Relaxed surfaces of Cu3RuO6 (R-3)

Miller indices refer to the conventional cell with roughly a = 8.8 Å, c = 9.3 Å. A slab's termination, or an adsorbate's site, needn't be the most stable one. Unless it was free, the lattice is the bulk crystal's, which may come from another functional.

A (12-32) slab with O added as an adsorbate (Cu24O49Ru8, net moment 2.2 μB), relaxed in r2SCAN with the first 40 atoms held:
81
Lattice="7.9036 0 0 -0.8802 10.5032 0 0 0 23.6678" pbc="T T F"
O 3.676 6.258 6.339
O 3.501 9.108 6.323
O 7.115 3.513 6.509
Cu 7.318 5.308 6.626
O 5.894 9.155 6.629
O 3.963 1.016 6.734
Cu 4.779 7.665 6.721
Cu 4.637 10.476 6.736
O 1.151 0.371 6.805
O 1.177 5.73 6.776
Cu 0.362 2.104 6.9
O 1.998 3.02 7.055
O 4.358 3.814 7.09
Ru 2.835 4.864 7.069
O 1.042 8.391 7.084
Ru 1.914 10.002 7.065
O 6.108 6.479 7.377
O 6.638 1.193 7.472
Cu -0.743 9.589 7.923
Cu 5.966 3.722 8.024
Cu 3.385 2.259 8.195
Cu 1.017 7.001 8.298
O 2.576 5.009 8.884
O 2.245 10.235 8.865
O 7.317 3.017 9.175
O 4.336 7.172 9.245
O 0.031 5.708 9.283
O 6.939 8.234 9.254
O 0.428 0.367 9.391
O 4.843 2.067 9.385
Cu 0.969 4.045 9.384
Ru 6.119 6.497 9.371
Cu 3.456 8.847 9.44
Ru 6.638 1.25 9.454
O 5.316 4.708 9.507
O 4.98 9.941 9.713
O 1.865 7.827 9.803
O 2.136 2.646 9.86
Cu 2.012 0.191 10.369
Cu 3.404 5.933 10.355
Cu 4.906 3.367 10.819
Cu 6.226 9.013 10.829
O 6.268 6.666 11.215
O 6.495 1.382 11.391
O 2.466 9.881 11.442
O 3.027 4.611 11.67
Cu 7.418 5.269 11.73
O 3.461 7.274 11.697
Ru 1.672 8.102 11.719
Cu 4.918 0.357 11.828
Ru 2.213 2.814 11.793
O -0.03 8.969 11.792
O 1.394 1.093 11.884
O 0.42 3.59 11.873
O 4.027 2.108 11.954
O 0.986 6.347 12.102
O 5.778 4.368 12.27
O 5.138 9.351 12.32
Cu 7.219 2.358 12.881
Cu 4.577 7.705 13.106
Cu 2.429 5.664 13.15
Cu 0.221 10.312 13.259
O 1.822 8.281 13.721
O 2.223 2.924 13.78
O 4.131 6 13.88
O 7.404 0.851 14.037
Ru 5.624 4.764 14.054
O 2.55 0.37 14.371
Cu 3.669 1.915 14.408
O 7.152 3.592 14.373
Cu 0.233 7.311 14.445
Cu 1.003 4.092 14.543
O 6.529 6.251 14.539
O -0.655 9.04 14.469
Cu 2.921 9.588 14.46
O 1.375 5.865 14.715
O 4.921 0.48 14.849
O 4.579 3.546 14.84
O 4.541 8.62 14.763
Ru 5.761 10.063 15.079
O 6.072 10.25 16.687

A (12-32) slab with O2H added as an adsorbate (Cu24HO50Ru8, net moment 3.1 μB), relaxed in r2SCAN with the first 40 atoms held:
83
Lattice="7.9036 0 0 -0.8802 10.5032 0 0 0 23.6678" pbc="T T F"
O 3.676 6.258 6.339
O 3.501 9.108 6.323
O 7.115 3.513 6.509
Cu 7.318 5.308 6.626
O 5.894 9.155 6.629
O 3.963 1.016 6.734
Cu 4.779 7.665 6.721
Cu 4.637 10.476 6.736
O 1.151 0.371 6.805
O 1.177 5.73 6.776
Cu 0.362 2.104 6.9
O 1.998 3.02 7.055
O 4.358 3.814 7.09
Ru 2.835 4.864 7.069
O 1.042 8.391 7.084
Ru 1.914 10.002 7.065
O 6.108 6.479 7.377
O 6.638 1.193 7.472
Cu -0.743 9.589 7.923
Cu 5.966 3.722 8.024
Cu 3.385 2.259 8.195
Cu 1.017 7.001 8.298
O 2.576 5.009 8.884
O 2.245 10.235 8.865
O 7.317 3.017 9.175
O 4.336 7.172 9.245
O 0.031 5.708 9.283
O 6.939 8.234 9.254
O 0.428 0.367 9.391
O 4.843 2.067 9.385
Cu 0.969 4.045 9.384
Ru 6.119 6.497 9.371
Cu 3.456 8.847 9.44
Ru 6.638 1.25 9.454
O 5.316 4.708 9.507
O 4.98 9.941 9.713
O 1.865 7.827 9.803
O 2.136 2.646 9.86
Cu 2.012 0.191 10.369
Cu 3.404 5.933 10.355
Cu 4.915 3.365 10.815
Cu 6.252 9.055 10.899
O 6.258 6.659 11.215
O 6.5 1.386 11.367
O 2.477 9.865 11.446
O 3.029 4.624 11.67
Cu 7.413 5.267 11.725
O 3.475 7.284 11.674
Ru 1.698 8.085 11.72
Cu 4.921 0.361 11.847
Ru 2.233 2.804 11.788
O -0.015 8.941 11.841
O 1.417 1.084 11.896
O 4.027 2.11 11.947
O 0.436 3.6 11.854
O 0.991 6.326 12.118
O 5.783 4.339 12.273
O 5.153 9.379 12.581
Cu 7.263 2.373 12.829
Cu 2.405 5.608 13.151
Cu 4.533 7.591 13.176
Cu 0.336 10.241 13.232
O 1.84 8.23 13.726
O 2.242 2.909 13.782
O 7.308 0.865 13.922
O 4.084 5.879 13.914
Ru 5.617 4.698 14.059
O 7.171 3.573 14.37
Cu 0.237 7.257 14.435
O 2.477 0.346 14.46
Cu 3.627 1.861 14.453
O 6.491 6.231 14.501
O -0.582 8.981 14.511
Cu 2.849 9.551 14.55
Cu 1.014 4.048 14.568
Ru 5.687 9.912 14.644
O 1.374 5.823 14.716
O 4.396 8.513 14.824
O 4.615 3.446 14.853
O 4.829 0.457 15.035
O 6.029 10.06 16.479
H 5.288 0.46 16.638
O 5.966 0.144 17.301
